Relaxed structures from a DFT study of N on O's site in amorphous In-Zn oxide (In:Zn = 1:1)

They can include metastable forms and reference structures, such as a clean host or a free molecule. Learned potentials proposed many of the starting structures, and made any amorphous part.

A periodic cell (In36NO89Zn36, charge +1), relaxed in r2SCAN:
162
Lattice="12.7925 0 0 0 12.7925 0 0 0 12.7925" pbc="T T T"
O 5.921 4.724 0.082
Zn 9.177 9.643 0.123
O 2.932 3.979 0.362
O 8.461 5.887 0.43
In 12.534 0.919 0.559
O 1.788 1.355 0.594
O 11.267 6.245 0.635
In 6.559 6.789 0.633
In 12.681 7.845 0.563
Zn 4.767 3.308 0.712
O 7.383 8.812 0.785
O 8.624 2.633 0.939
O 11.923 3.037 0.915
In 5.744 12.625 0.946
O 3.776 11.977 0.963
O 1.549 10.027 1.119
O 10.568 0.639 1.213
O 1.286 6.413 1.184
O 7.736 12.785 1.332
Zn 12.53 4.905 1.429
In 3.515 9.822 1.885
O 9.508 10.117 1.935
Zn 9.626 6.079 1.994
Zn 2.291 3.504 2.203
In 2.49 0.192 2.263
Zn 7.399 1.841 2.267
In 10.329 2.654 2.267
O 0.459 12.501 2.335
O 5.841 3.033 2.434
O 12.19 8.683 2.364
In 9.525 12.133 2.496
O 6.011 6.713 2.63
In 7.639 9.419 2.845
O 5.471 9.881 2.896
In 0.229 10.466 2.902
O 0.764 4.454 2.964
Zn 2.079 6.305 2.982
O 8.951 7.582 3.018
O 10.151 4.601 3.09
Zn 10.482 8.78 3.064
O 5.746 0.182 3.222
O 2.855 1.947 3.267
O 3.47 4.809 3.324
O 3.083 8.088 3.255
O 8.864 1.263 3.465
In 5.571 4.914 3.491
O 2.925 11.329 3.58
O 11.266 11.629 3.783
Zn 12.452 0.41 4.021
In 4.798 1.888 4.009
O 11.575 2.108 4.011
In 5.056 8.081 4.072
O 8.344 11.201 4.059
Zn 4.85 11.34 4.176
Zn 12.781 3.62 4.497
Zn 7.251 12.696 4.569
O 7.08 8.583 4.838
O 0.825 9.708 4.797
Zn 9.861 1.714 5.043
Zn 10.051 4.938 4.976
Zn 8.841 7.66 4.99
O 10.354 9.057 5.016
O 5.552 3.519 5.11
O 1.622 6.31 5.127
O 4.9 6.301 5.192
In 3.123 4.801 5.414
In 10.059 11.104 5.43
O 0.907 0.117 5.572
O 4.02 0.69 5.578
In 2.251 8.219 5.563
O 3.916 9.546 5.622
O 1.585 3.353 5.693
In 2.248 11.229 5.651
O 5.977 11.47 5.75
Zn 2.306 1.554 5.785
O 9.137 3.334 5.821
Zn 12.098 9.051 5.943
O 11.775 4.463 6.021
O 9.489 6.37 6.116
O 7.331 1.006 6.176
O 10.348 0.344 6.345
In 7.103 3.122 6.525
Zn 0.297 5.845 6.546
In 6.941 9.831 6.498
Zn 12.25 0.174 6.998
O 11.633 10.751 7.001
O 8.621 10.907 7.023
In 5.418 0.195 7.143
O 12.359 7.54 7.09
In 5.388 6.35 7.199
O 1.777 9.918 7.287
In 10.549 3.325 7.445
O 3.799 4.734 7.378
O 7.006 5.01 7.41
O 3.25 7.473 7.447
Zn 0.961 3.237 7.621
In 8.672 0.263 7.758
O 2.443 1.894 7.81
O 5.931 8.544 7.784
O 3.824 11.717 7.805
In 10.56 6.824 7.852
In 3.811 9.52 7.889
O 12.17 2.118 8.029
O 5.744 2.23 7.991
O 1.022 5.092 8.347
Zn 10.145 10.432 8.261
Zn 0.316 10.496 8.356
O 8.902 2.301 8.458
O 10.031 4.955 8.577
O 0.572 12.466 8.601
In 3.949 3.051 8.652
O 9.97 8.617 8.768
O 6.838 12.627 8.873
In 2.626 0.146 9.024
In 2.916 6.041 8.984
In 8.039 4.907 9.188
O 5.11 6.233 9.279
O 9.687 11.968 9.373
In 12.598 1.089 9.947
O 4.265 1.254 10.043
In 5.825 8.05 9.966
O 4.028 9.256 9.988
In 6.311 1.657 10.059
Zn 0.241 5.639 10.056
O 11.479 6.688 10.148
O 12.281 10.228 10.092
Zn 8.714 8.477 10.199
Zn 9.431 2.268 10.305
O 3.494 4.279 10.29
O 8.122 6.631 10.336
Zn 11.508 8.56 10.283
O 6.82 3.728 10.476
O 1.689 1.69 10.556
O 7.192 9.557 10.568
In 7.741 11.675 10.575
O 2.115 6.785 10.851
O 2.595 11.806 10.885
Zn 5.188 5.173 11.041
Zn 10.874 11.578 10.954
O 8.029 1.095 11.121
O 11.108 1.847 11.084
Zn 4.185 10.798 11.235
O 9.649 4.157 11.287
Zn 2.057 3.362 11.407
Zn 0.891 10.874 11.459
O 0.435 4.463 11.552
Zn 2.924 8.387 11.644
In 9.933 6.285 11.656
O 10.08 8.447 11.729
O 12.49 12.408 11.68
O 5.36 7.115 11.785
O 5.936 11.557 11.848
Zn 11.499 3.595 11.869
In 3.211 0.782 11.959
O 9.272 11.399 12.019
In 7.83 3.977 12.428
Zn 6.149 9.656 12.447
Zn 2.152 5.657 12.458
N 1.244 9.328 12.605
O 5.028 1.557 12.733
O 4.219 9.39 12.75
Zn 9.001 0.689 12.764

A periodic cell (In36NO89Zn36, charge +1), relaxed in HSE06:
162
Lattice="12.7925 0 0 0 12.7925 0 0 0 12.7925" pbc="T T T"
O 4.976 1.514 0.022
O 5.949 4.721 0.04
Zn 9.152 9.659 0.121
O 2.946 3.972 0.347
O 8.497 5.871 0.429
In 12.521 0.913 0.572
O 1.772 1.32 0.608
O 11.289 6.251 0.636
In 6.622 6.771 0.62
In 12.684 7.84 0.594
Zn 4.792 3.313 0.691
O 7.364 8.818 0.811
O 8.624 2.644 0.931
O 11.919 3.026 0.918
O 3.779 11.912 1.011
In 5.727 12.59 0.969
O 1.55 9.957 1.142
O 10.559 0.639 1.217
O 1.299 6.428 1.193
O 7.709 0.001 1.356
Zn 12.52 4.893 1.446
In 3.526 9.822 1.874
O 9.487 10.156 1.929
Zn 9.643 6.089 2.002
Zn 2.304 3.466 2.187
In 2.484 0.164 2.255
Zn 7.404 1.849 2.254
In 10.321 2.659 2.261
O 0.45 12.478 2.331
O 5.833 3.009 2.434
O 12.16 8.711 2.35
In 9.518 12.158 2.511
O 6.04 6.617 2.597
In 7.649 9.458 2.844
O 5.459 9.846 2.911
In 0.232 10.458 2.893
O 0.786 4.436 2.955
Zn 2.082 6.25 2.983
O 8.956 7.608 3.002
O 10.167 4.601 3.089
Zn 10.464 8.837 3.07
O 5.707 0.129 3.248
O 2.878 1.909 3.244
O 3.483 4.779 3.345
O 3.133 8.058 3.285
O 8.878 1.287 3.447
In 5.573 4.853 3.494
O 2.854 11.3 3.567
O 11.261 11.618 3.786
Zn 12.435 0.408 4.004
In 4.796 1.847 4.012
O 11.573 2.109 3.999
In 5.141 7.994 3.97
O 8.353 11.211 4.064
Zn 4.777 11.273 4.241
Zn 0.002 3.608 4.498
Zn 7.205 12.66 4.585
O 7.083 8.591 4.82
O 0.811 9.63 4.779
Zn 9.855 1.71 5.039
Zn 10.059 4.927 4.987
Zn 8.858 7.667 4.968
O 10.351 9.072 5.022
O 5.58 3.476 5.095
O 1.639 6.299 5.126
O 4.925 6.304 5.182
In 3.118 4.786 5.415
In 10.065 11.11 5.438
In 2.348 8.193 5.456
O 0.884 0.12 5.569
O 4.036 0.693 5.612
O 3.83 9.677 5.643
In 2.109 11.178 5.601
O 1.606 3.332 5.693
Zn 2.316 1.525 5.829
O 9.143 3.325 5.838
O 5.971 11.456 5.771
O 11.789 4.46 6.018
Zn 12.093 9.036 5.966
O 9.472 6.372 6.108
O 7.341 0.993 6.183
O 10.349 0.342 6.348
In 7.11 3.108 6.517
Zn 0.299 5.864 6.549
In 6.939 9.824 6.487
Zn 12.25 0.215 7.017
O 11.615 10.741 7.01
O 8.61 10.901 7.004
O 12.315 7.521 7.106
In 5.435 0.186 7.16
In 5.405 6.359 7.182
O 1.751 10.046 7.337
In 10.561 3.325 7.444
O 3.818 4.754 7.357
O 6.994 4.993 7.412
O 3.236 7.522 7.412
Zn 0.974 3.255 7.619
O 5.91 8.555 7.75
In 8.683 0.261 7.761
O 2.462 1.911 7.84
In 10.524 6.826 7.847
In 3.752 9.584 7.873
O 12.182 2.14 8.028
O 5.752 2.234 7.981
O 3.955 11.74 8.001
O 1.051 5.113 8.343
Zn 10.109 10.413 8.252
Zn 0.274 10.556 8.396
O 8.934 2.289 8.457
In 3.977 3.072 8.639
O 10.043 4.953 8.557
O 0.588 12.515 8.62
O 9.934 8.602 8.774
In 2.927 6.072 8.947
O 6.865 12.649 8.883
In 2.655 0.168 9.054
In 8.062 4.896 9.161
O 5.099 6.285 9.251
O 9.663 11.95 9.367
In 5.748 8.123 9.915
In 12.628 1.117 9.958
In 6.337 1.672 10.023
O 3.962 9.275 9.975
O 4.289 1.324 10.077
Zn 0.276 5.688 10.06
O 12.256 10.24 10.123
O 3.529 4.318 10.25
O 11.496 6.701 10.173
Zn 8.67 8.432 10.214
Zn 9.435 2.265 10.314
O 8.206 6.569 10.335
Zn 11.451 8.578 10.283
O 6.862 3.727 10.452
O 7.169 9.557 10.53
O 1.709 1.706 10.569
In 7.715 11.673 10.582
O 2.123 6.779 10.83
Zn 10.852 11.601 10.95
O 2.592 11.842 10.925
Zn 5.239 5.217 11.005
O 8.018 1.103 11.125
O 11.131 1.861 11.056
Zn 2.099 3.404 11.348
O 9.683 4.151 11.298
Zn 4.171 10.807 11.25
O 0.462 4.475 11.539
Zn 0.865 10.903 11.484
Zn 2.822 8.435 11.621
In 9.963 6.274 11.65
O 5.506 7.159 11.747
O 10.043 8.442 11.736
O 12.468 12.435 11.687
Zn 11.53 3.589 11.865
O 5.934 11.517 11.878
In 3.2 0.815 11.969
O 9.243 11.411 12.011
In 7.862 3.983 12.404
Zn 6.112 9.576 12.421
Zn 2.125 5.649 12.46
N 1.198 9.344 12.632
O 4.18 9.346 12.738
Zn 8.969 0.676 12.778

A periodic cell (In36NO89Zn36, net moment 1 μB), relaxed in r2SCAN:
162
Lattice="12.7925 0 0 0 12.7925 0 0 0 12.7925" pbc="T T T"
Zn 9.11 9.693 0.107
O 2.905 3.974 0.331
O 8.453 5.925 0.435
In 12.553 0.928 0.621
O 1.802 1.375 0.621
Zn 4.795 3.388 0.64
O 11.283 6.324 0.665
In 6.591 6.849 0.698
In 12.782 7.923 0.714
O 11.895 3.081 0.843
O 7.372 8.896 0.838
In 5.8 12.676 0.845
O 8.616 2.677 0.882
O 3.846 12.132 0.973
O 10.566 0.676 1.223
O 1.308 6.416 1.212
O 7.755 0.034 1.318
O 1.549 10.52 1.328
Zn 12.493 4.927 1.426
In 3.457 9.882 1.895
O 9.497 10.155 1.933
Zn 9.659 6.131 1.989
Zn 7.38 1.889 2.228
In 10.324 2.67 2.227
Zn 2.313 3.513 2.207
In 2.475 0.179 2.301
O 5.84 3.144 2.363
O 12.243 8.759 2.48
In 9.525 12.159 2.495
O 0.421 12.718 2.471
O 6.005 6.791 2.672
O 0.765 4.442 2.924
In 7.597 9.446 2.88
O 10.154 4.609 3.037
Zn 2.132 6.393 3.024
O 8.963 7.609 3.013
O 3.155 8.098 3.028
Zn 10.475 8.84 3.045
O 5.433 9.929 2.956
In 0.273 10.59 2.994
O 5.808 0.293 3.213
O 2.897 1.97 3.261
O 8.842 1.316 3.425
O 3.479 4.842 3.35
In 5.582 5.005 3.529
O 3.002 11.443 3.737
O 11.251 11.677 3.807
In 4.836 1.987 3.987
O 11.54 2.141 3.993
O 8.327 11.252 4.062
Zn 4.92 11.457 4.15
Zn 12.435 0.463 4.163
In 4.91 8.167 4.193
Zn 0.046 3.566 4.44
Zn 7.247 12.744 4.562
O 7.071 8.594 4.845
Zn 10.077 4.905 4.92
O 0.826 9.768 4.892
Zn 9.826 1.762 4.994
Zn 8.823 7.653 4.988
O 10.271 9.117 5.001
O 5.654 3.591 5.094
O 1.637 6.341 5.129
O 4.898 6.327 5.28
In 3.124 4.844 5.443
In 10.031 11.175 5.439
O 4.136 0.866 5.615
O 0.93 0.098 5.654
O 1.622 3.336 5.683
O 3.728 9.36 5.732
Zn 2.336 1.515 5.764
O 9.121 3.361 5.825
In 2.295 11.165 5.764
O 5.96 11.406 5.803
O 11.786 4.364 5.928
Zn 11.998 9.156 5.875
O 9.586 6.351 6.042
O 7.288 1.054 6.149
In 1.905 8.172 6.072
O 10.332 0.448 6.334
Zn 0.224 5.753 6.447
In 7.061 9.793 6.542
In 7.106 3.163 6.586
O 12.464 7.575 6.918
O 11.611 10.852 6.944
O 8.622 11.036 7.04
Zn 12.242 0.129 7.054
In 5.405 0.18 7.155
In 5.428 6.239 7.298
In 10.598 3.241 7.375
O 3.807 4.706 7.412
O 1.735 9.868 7.493
Zn 0.945 3.154 7.591
O 7.124 4.993 7.584
In 8.597 0.311 7.668
O 3.152 7.418 7.663
O 5.981 8.433 7.709
O 3.718 11.69 7.686
O 2.384 1.795 7.813
In 10.562 6.964 7.777
In 3.889 9.443 7.939
O 5.748 2.238 8.03
O 12.171 2.045 8.085
O 9.45 8.648 8.178
O 0.944 5.036 8.258
Zn 10.149 10.482 8.315
Zn 0.209 10.458 8.439
O 8.891 2.414 8.471
O 10.42 4.941 8.539
In 3.893 2.951 8.601
O 0.543 12.394 8.698
O 6.794 12.643 8.856
In 2.586 0.047 9.06
In 2.807 5.94 9.085
In 8.378 4.746 9.272
O 5.091 6.264 9.398
O 9.666 12.302 9.371
Zn 12.353 5.273 9.64
O 11.572 10.2 9.699
In 6.281 7.956 9.829
O 11.345 6.893 9.936
O 4.402 9.308 9.944
O 4.224 1.157 9.992
Zn 9.058 8.544 10.03
In 12.619 1.007 10.056
Zn 9.505 1.533 10.078
In 6.25 1.645 10.124
O 3.461 4.174 10.246
O 8.174 6.686 10.167
O 6.859 3.7 10.472
O 7.469 9.584 10.468
In 7.759 11.663 10.543
O 1.682 1.699 10.592
Zn 11.941 8.549 10.625
Zn 5.273 4.962 10.829
O 2.451 6.779 11.007
Zn 10.949 11.479 11.043
O 2.607 11.806 11.003
O 11.047 1.724 11.136
O 7.947 1.026 11.154
O 0.19 4.395 11.217
O 9.622 4.363 11.21
Zn 4.227 10.83 11.182
Zn 1.889 3.468 11.344
Zn 3.7 8.096 11.474
In 9.942 6.418 11.693
O 10.093 8.522 11.716
Zn 11.331 3.54 11.807
O 5.644 7.601 11.818
N 0.494 9.075 11.84
O 5.989 11.498 11.834
O 12.577 12.28 11.808
In 3.218 0.856 11.974
O 9.309 11.457 12.018
Zn 1.214 10.877 12.169
In 7.833 4.032 12.386
Zn 6.104 9.563 12.376
O 5.13 1.653 12.572
Zn 2.32 5.725 12.558
Zn 9.03 0.694 12.75
O 5.865 4.883 12.717
O 4.057 9.514 12.728

A periodic cell (In36NO89Zn36, net moment 1 μB), relaxed in HSE06:
162
Lattice="12.7925 0 0 0 12.7925 0 0 0 12.7925" pbc="T T T"
Zn 9.085 9.696 0.102
O 2.895 3.973 0.328
O 8.445 5.923 0.433
O 1.8 1.288 0.607
In 12.549 0.903 0.65
Zn 4.793 3.391 0.654
O 11.279 6.316 0.672
In 6.587 6.836 0.688
In 12.761 7.908 0.732
O 11.884 3.05 0.845
O 7.351 8.882 0.841
In 5.786 12.652 0.85
O 8.608 2.673 0.869
O 3.888 12.016 1.099
O 10.556 0.66 1.219
O 1.301 6.43 1.23
O 7.729 0.037 1.328
Zn 12.47 4.906 1.445
O 1.563 10.516 1.353
In 3.483 9.884 1.864
O 9.455 10.173 1.927
Zn 9.642 6.121 1.998
Zn 7.371 1.896 2.228
In 10.313 2.656 2.221
Zn 2.317 3.532 2.223
In 2.488 0.163 2.308
O 5.841 3.169 2.372
O 12.223 8.79 2.459
In 9.513 12.165 2.5
O 0.435 12.703 2.487
O 5.997 6.771 2.653
O 0.756 4.432 2.928
In 7.59 9.439 2.875
O 10.15 4.591 3.034
Zn 2.151 6.424 3.023
O 8.97 7.622 3.003
O 3.181 8.118 3.011
Zn 10.46 8.884 3.04
O 5.439 9.918 2.967
In 0.288 10.583 3
O 5.815 0.322 3.237
O 2.932 1.967 3.215
O 8.853 1.327 3.411
O 3.479 4.857 3.376
In 5.58 5.012 3.537
O 2.989 11.486 3.806
O 11.245 11.664 3.797
In 4.841 2.009 3.987
O 11.543 2.133 3.983
O 8.333 11.257 4.065
Zn 4.914 11.469 4.122
Zn 12.429 0.447 4.164
In 4.909 8.171 4.191
Zn 0.043 3.557 4.449
Zn 7.245 12.742 4.563
O 7.075 8.599 4.838
Zn 10.086 4.888 4.929
O 0.824 9.753 4.893
Zn 9.835 1.755 4.989
Zn 8.839 7.664 4.974
O 10.277 9.129 4.998
O 5.709 3.6 5.073
O 1.639 6.362 5.142
O 4.905 6.343 5.283
In 3.107 4.868 5.449
In 10.034 11.173 5.435
O 4.155 0.951 5.644
O 0.924 0.103 5.671
O 1.634 3.343 5.687
O 3.721 9.347 5.741
Zn 2.334 1.511 5.795
O 9.142 3.346 5.84
In 2.267 11.157 5.771
O 5.944 11.412 5.793
Zn 11.995 9.151 5.882
O 11.795 4.356 5.952
O 9.601 6.359 6.024
In 1.905 8.18 6.089
O 7.3 1.049 6.151
O 10.329 0.426 6.321
Zn 0.222 5.761 6.456
In 7.038 9.806 6.515
In 7.128 3.157 6.569
O 12.446 7.57 6.931
O 11.611 10.853 6.946
O 8.615 11.013 7.02
Zn 12.239 0.141 7.067
In 5.407 0.183 7.132
In 5.459 6.23 7.28
In 10.589 3.248 7.402
O 3.822 4.72 7.393
O 1.736 9.884 7.487
In 8.6 0.286 7.649
Zn 0.933 3.163 7.588
O 7.13 4.978 7.575
O 3.122 7.437 7.682
O 5.987 8.44 7.694
O 3.724 11.706 7.693
O 2.387 1.817 7.836
In 10.552 6.949 7.774
In 3.886 9.445 7.927
O 5.753 2.251 8
O 12.163 2.052 8.087
O 9.481 8.632 8.205
O 0.96 5.045 8.272
Zn 10.153 10.469 8.309
Zn 0.209 10.49 8.44
O 8.894 2.368 8.456
O 10.364 4.951 8.528
In 3.909 2.964 8.574
O 0.571 12.417 8.713
O 6.79 12.637 8.829
In 2.614 0.069 9.062
In 2.835 5.943 9.074
In 8.366 4.772 9.272
O 5.109 6.269 9.368
O 9.632 12.275 9.359
Zn 12.428 5.331 9.686
O 11.579 10.215 9.706
In 6.273 7.965 9.812
O 4.402 9.31 9.921
O 4.26 1.194 9.994
In 6.297 1.655 10.026
O 11.343 6.879 9.957
Zn 9.039 8.526 10.041
In 12.646 1.01 10.069
Zn 9.503 1.49 10.066
O 3.483 4.178 10.214
O 8.153 6.685 10.169
O 6.883 3.695 10.457
O 7.454 9.585 10.453
In 7.736 11.659 10.534
O 1.699 1.711 10.588
Zn 11.912 8.56 10.625
Zn 5.292 4.964 10.81
O 2.463 6.753 10.997
Zn 10.938 11.485 11.046
O 2.627 11.834 11.013
O 7.923 1.014 11.136
O 11.057 1.732 11.087
O 0.207 4.402 11.248
O 9.629 4.378 11.223
Zn 4.223 10.819 11.179
Zn 1.912 3.484 11.32
Zn 3.713 8.077 11.439
In 9.943 6.415 11.706
O 10.075 8.508 11.727
Zn 11.337 3.525 11.803
O 5.652 7.576 11.799
O 5.984 11.485 11.839
O 12.565 12.294 11.816
N 0.458 9.079 11.877
In 3.212 0.882 11.951
O 9.285 11.455 12.002
Zn 1.208 10.893 12.2
In 7.846 4.034 12.378
Zn 6.096 9.542 12.365
Zn 2.285 5.729 12.568
O 5.048 1.611 12.673
O 5.88 4.862 12.698
O 4.053 9.486 12.702
Zn 8.993 0.681 12.755

A periodic cell (In36NO89Zn36, charge -1), relaxed in r2SCAN:
162
Lattice="12.7925 0 0 0 12.7925 0 0 0 12.7925" pbc="T T T"
Zn 9.093 9.681 0.11
O 2.973 3.945 0.349
O 8.523 5.926 0.451
In 12.543 0.966 0.615
O 1.794 1.402 0.61
Zn 4.856 3.363 0.614
O 11.34 6.349 0.629
In 0.077 7.935 0.609
In 6.673 6.839 0.727
O 11.896 3.099 0.842
In 5.821 12.675 0.814
O 8.624 2.685 0.886
O 7.358 8.946 0.891
O 3.856 12.221 0.885
O 10.557 0.689 1.216
O 1.367 6.398 1.19
O 7.761 0.045 1.315
Zn 12.577 4.937 1.344
O 1.555 10.681 1.381
O 9.526 10.162 1.928
Zn 9.739 6.143 1.98
In 3.362 9.81 1.986
In 2.444 0.12 2.249
Zn 7.396 1.886 2.228
In 10.328 2.69 2.23
Zn 2.335 3.452 2.2
O 5.844 3.107 2.358
O 12.263 8.793 2.361
In 9.525 12.167 2.489
O 0.38 12.785 2.478
O 6.032 6.765 2.693
O 0.796 4.433 2.895
In 7.625 9.45 2.924
O 10.156 4.618 3.05
Zn 2.115 6.313 3.032
O 8.988 7.603 3.018
Zn 10.512 8.81 2.991
O 5.413 9.882 2.962
In 0.191 10.632 2.977
O 3.135 8.032 3.099
O 5.815 0.255 3.217
O 2.893 1.902 3.254
O 8.849 1.319 3.429
O 3.503 4.789 3.372
In 5.601 4.974 3.53
O 3.03 11.427 3.719
O 11.238 11.715 3.817
In 4.833 1.952 3.974
O 11.536 2.174 4.002
O 8.332 11.253 4.055
Zn 12.433 0.503 4.18
In 4.935 8.138 4.216
Zn 4.94 11.424 4.162
Zn 0.064 3.59 4.429
Zn 7.243 12.73 4.58
O 0.811 9.771 4.845
Zn 10.091 4.909 4.93
O 7.101 8.602 4.896
O 10.315 9.128 4.947
Zn 9.825 1.765 5.002
Zn 8.871 7.674 5.006
O 5.674 3.555 5.085
O 1.648 6.298 5.128
O 4.934 6.308 5.301
In 10.028 11.167 5.442
In 3.159 4.831 5.464
O 4.149 0.857 5.625
O 0.928 0.097 5.651
O 1.64 3.33 5.677
O 3.706 9.356 5.711
In 2.277 11.157 5.731
Zn 2.347 1.506 5.753
O 9.131 3.366 5.833
O 5.971 11.384 5.825
O 11.807 4.359 5.933
Zn 12.01 9.161 5.88
O 9.641 6.364 6.045
In 1.898 8.155 6.027
O 7.298 1.043 6.156
O 10.331 0.443 6.333
Zn 0.254 5.732 6.469
In 7.116 3.152 6.597
In 7.056 9.775 6.635
O 12.504 7.57 6.891
O 11.605 10.847 6.941
O 8.63 11.032 7.041
Zn 12.234 0.126 7.06
In 5.408 0.169 7.173
In 5.482 6.255 7.32
In 10.607 3.252 7.388
O 3.853 4.7 7.425
O 1.697 9.875 7.448
Zn 0.955 3.139 7.589
O 7.16 4.994 7.572
O 3.114 7.413 7.649
In 8.599 0.3 7.682
O 5.875 8.462 7.738
O 3.703 11.682 7.673
O 2.393 1.782 7.802
In 10.62 6.956 7.798
In 3.82 9.451 7.927
O 5.763 2.237 8.038
O 12.176 2.042 8.08
O 9.483 8.627 8.117
O 0.979 5.015 8.263
Zn 10.147 10.457 8.332
Zn 0.204 10.465 8.443
O 8.902 2.408 8.468
In 3.902 2.929 8.602
O 10.447 4.948 8.553
O 0.535 12.402 8.699
O 6.788 12.654 8.868
In 2.581 0.031 9.061
In 2.865 5.924 9.082
In 8.397 4.765 9.278
O 5.129 6.277 9.401
O 9.677 12.298 9.373
Zn 12.438 5.316 9.681
O 11.583 10.204 9.707
O 11.432 6.93 9.948
In 6.005 8.107 9.945
O 4.228 1.123 9.971
Zn 8.968 8.493 9.964
O 4.121 9.312 9.992
In 12.624 1.024 10.062
Zn 9.49 1.511 10.078
O 7.424 9.634 10.057
In 6.239 1.665 10.161
O 8.245 6.647 10.218
O 3.527 4.136 10.255
O 6.884 3.71 10.476
O 1.691 1.726 10.579
In 7.707 11.62 10.553
Zn 12.053 8.603 10.678
Zn 5.304 5.01 10.857
O 2.558 6.653 10.997
Zn 10.911 11.483 11.022
O 2.575 11.83 11.005
O 11.034 1.732 11.125
O 7.935 0.988 11.157
O 0.205 4.363 11.229
O 9.655 4.363 11.213
Zn 1.926 3.5 11.341
Zn 4.173 10.828 11.268
Zn 2.701 8.517 11.405
In 9.976 6.448 11.656
O 10.054 8.561 11.657
Zn 11.334 3.54 11.795
N 0.795 9.017 11.762
O 12.528 12.319 11.806
O 5.707 7.63 11.915
O 5.977 11.347 11.897
In 3.221 0.874 11.964
O 9.271 11.44 12.007
Zn 1.097 10.9 12.183
In 7.88 4.052 12.378
O 5.199 1.655 12.483
Zn 2.505 5.738 12.607
Zn 9.037 0.689 12.738
O 5.915 4.882 12.736
Zn 5.82 9.457 12.665
O 3.851 9.463 12.784

A periodic cell (In36NO89Zn36, charge -1), relaxed in HSE06:
162
Lattice="12.7925 0 0 0 12.7925 0 0 0 12.7925" pbc="T T T"
Zn 9.051 9.672 0.093
O 2.981 3.977 0.339
O 8.526 5.914 0.454
In 12.539 0.941 0.638
O 1.805 1.289 0.574
Zn 4.855 3.357 0.648
O 11.338 6.358 0.642
In 0.051 7.968 0.647
In 6.673 6.798 0.698
O 11.891 3.051 0.848
O 8.622 2.657 0.869
O 7.325 8.908 0.872
In 5.781 12.586 0.882
O 3.874 11.962 1.092
O 10.544 0.658 1.205
O 1.355 6.445 1.191
O 7.722 0.027 1.336
Zn 12.57 4.923 1.329
O 1.497 10.616 1.38
In 3.37 9.864 1.901
O 9.473 10.166 1.914
Zn 9.732 6.127 1.992
Zn 7.388 1.886 2.222
In 10.324 2.675 2.224
Zn 2.354 3.524 2.214
In 2.461 0.142 2.272
O 5.863 3.139 2.382
O 12.234 8.804 2.386
In 9.513 12.162 2.492
O 0.405 12.775 2.487
O 6.016 6.754 2.653
O 0.783 4.448 2.895
In 7.613 9.429 2.901
O 5.427 9.887 2.947
Zn 2.139 6.375 3.008
O 8.983 7.609 3.008
Zn 10.481 8.847 2.995
In 0.202 10.62 2.996
O 10.14 4.592 3.061
O 3.139 8.101 3.053
O 5.803 0.277 3.24
O 2.941 1.941 3.186
O 8.863 1.321 3.416
O 3.506 4.836 3.379
In 5.604 4.991 3.529
O 2.983 11.475 3.779
O 11.24 11.701 3.798
In 4.839 1.98 3.976
O 11.544 2.178 3.998
O 8.34 11.245 4.058
Zn 4.906 11.425 4.124
Zn 12.425 0.497 4.17
In 4.916 8.154 4.163
Zn 0.06 3.609 4.446
Zn 7.245 12.724 4.562
O 7.098 8.594 4.873
O 0.796 9.754 4.86
Zn 9.838 1.767 5
Zn 10.119 4.896 4.957
Zn 8.886 7.678 4.995
O 10.314 9.143 4.951
O 5.708 3.576 5.064
O 1.651 6.324 5.142
O 4.929 6.343 5.266
In 10.04 11.165 5.435
In 3.144 4.86 5.45
O 4.15 0.943 5.644
O 0.922 0.112 5.663
O 1.651 3.354 5.697
O 3.704 9.373 5.694
In 2.228 11.153 5.728
Zn 2.334 1.52 5.816
O 5.949 11.397 5.79
O 9.153 3.354 5.857
Zn 11.992 9.128 5.9
O 11.833 4.353 6.002
O 9.721 6.403 6.019
In 1.912 8.171 6.026
O 7.309 1.034 6.145
O 10.333 0.409 6.306
Zn 0.28 5.74 6.53
In 7.138 3.156 6.556
In 7.028 9.799 6.562
O 12.524 7.572 6.939
O 11.612 10.843 6.942
O 8.629 10.989 7.026
Zn 12.233 0.144 7.065
In 5.417 0.176 7.122
In 5.486 6.304 7.266
O 3.889 4.706 7.383
O 1.72 9.886 7.443
In 10.584 3.268 7.454
O 7.107 5.006 7.524
Zn 0.933 3.185 7.622
O 3.175 7.427 7.6
In 8.614 0.264 7.655
O 5.895 8.495 7.724
O 3.738 11.708 7.699
O 2.4 1.828 7.844
In 10.659 6.902 7.837
In 3.837 9.475 7.889
O 5.77 2.251 7.978
O 12.169 2.049 8.079
O 9.563 8.58 8.193
O 1.034 5.049 8.339
Zn 10.16 10.43 8.323
O 8.892 2.302 8.448
Zn 0.215 10.494 8.435
O 10.209 4.97 8.493
In 3.934 2.956 8.585
O 0.59 12.421 8.691
O 6.786 12.629 8.826
In 2.962 5.923 9.005
In 2.633 0.071 9.065
In 8.296 4.848 9.251
O 5.147 6.278 9.372
O 9.645 12.266 9.372
O 11.598 10.241 9.708
In 5.972 8.112 9.939
O 4.297 1.197 9.996
In 6.339 1.672 9.985
O 11.504 6.872 9.998
Zn 8.924 8.47 9.983
O 4.072 9.257 9.953
In 12.659 1.002 10.056
Zn 9.511 1.47 10.081
Zn 0.224 5.713 10.062
O 7.386 9.619 10.112
O 3.574 4.166 10.236
O 8.198 6.647 10.283
O 6.92 3.699 10.443
O 1.72 1.71 10.567
In 7.664 11.612 10.557
Zn 11.962 8.637 10.695
O 2.18 6.603 10.819
Zn 5.346 5.002 10.854
O 11.09 1.791 11.047
Zn 10.875 11.503 11.01
O 2.612 11.847 11.001
O 7.91 0.976 11.137
O 9.707 4.372 11.247
Zn 4.151 10.757 11.249
Zn 2.593 8.471 11.345
Zn 2.024 3.429 11.362
O 0.37 4.448 11.499
In 9.997 6.427 11.66
O 10.039 8.537 11.661
Zn 11.414 3.57 11.771
N 0.728 9.014 11.775
O 12.506 12.333 11.8
In 3.239 0.846 11.947
O 5.67 7.552 11.89
O 5.938 11.314 11.913
O 9.23 11.433 11.993
Zn 1.053 10.895 12.201
In 7.936 4.044 12.36
Zn 2.271 5.693 12.511
Zn 5.783 9.393 12.644
O 5.059 1.551 12.71
O 5.965 4.818 12.715
O 3.801 9.37 12.711
Zn 8.978 0.673 12.757
